Relaxed structures from a DFT study of Ruddlesden-Popper Sr5Ti4O13; (001) film at 0% biaxial strain

They can include metastable forms, forms that only their symmetry keeps from distorting, and reference structures, such as a clean host or a free molecule. Many lattices were held, and may come from another functional. Learned potentials proposed many of the starting structures, and made any amorphous part.

A crystal, started in the Ruddlesden–Popper n = 4 structure (Sr5Ti4O13), relaxed in PBEsol while clamped as a (001) film:
{"group": "Ccc2", "cell": {"a": 5.495, "b": 35.825, "c": 5.495}, "sites": [["O", "4c", 0.25, 0.25, 0.9998], ["O", "8d", 0.0035, 0.4133, 0.7475], ["O", "8d", 0.0036, 0.0867, 0.2546], ["O", "8d", 0.0219, 0.3045, 0.2719], ["O", "8d", 0.022, 0.1955, 0.728], ["O", "8d", 0.2499, 0.1412, 0.0002], ["O", "8d", 0.2499, 0.4685, 0.0009], ["Sr", "4c", 0.25, 0.25, 0.5042], ["Sr", "8d", 0.2497, 0.3582, 0.5034], ["Sr", "8d", 0.25, 0.4628, 0.5019], ["Ti", "8d", 0.2496, 0.1954, 0.0053], ["Ti", "8d", 0.25, 0.0857, 0.0024]]}

A crystal, started in the Ruddlesden–Popper n = 4 structure (Sr5Ti4O13), relaxed in r2SCAN+rVV10 while clamped as a (001) film:
{"group": "Ccce", "origin": 2, "cell": {"a": 5.505, "b": 35.888, "c": 5.505}, "sites": [["O", "4b", 0, 0.25, 0.75], ["O", "8f", 0, 0.0318, 0.75], ["O", "8f", 0, 0.1413, 0.75], ["O", "16i", 0.2365, 0.1956, 0.0135], ["O", "16i", 0.2482, 0.0869, 0.4982], ["Sr", "4a", 0, 0.25, 0.25], ["Sr", "8f", 0, 0.0372, 0.25], ["Sr", "8f", 0, 0.142, 0.25], ["Ti", "8f", 0, 0.086, 0.75], ["Ti", "8f", 0, 0.1955, 0.75]]}

A crystal, started in the Ruddlesden–Popper n = 4 structure (Sr5Ti4O13), relaxed in LDA while clamped as a (001) film:
{"group": "Ccce", "origin": 2, "cell": {"a": 5.442, "b": 35.519, "c": 5.442}, "sites": [["O", "4b", 0, 0.25, 0.75], ["O", "8f", 0, 0.0314, 0.75], ["O", "8f", 0, 0.1411, 0.75], ["O", "16i", 0.2245, 0.1955, 0.0255], ["O", "16i", 0.2455, 0.0867, 0.4955], ["Sr", "4a", 0, 0.25, 0.25], ["Sr", "8f", 0, 0.0372, 0.25], ["Sr", "8f", 0, 0.1416, 0.25], ["Ti", "8f", 0, 0.0857, 0.75], ["Ti", "8f", 0, 0.1954, 0.75]]}
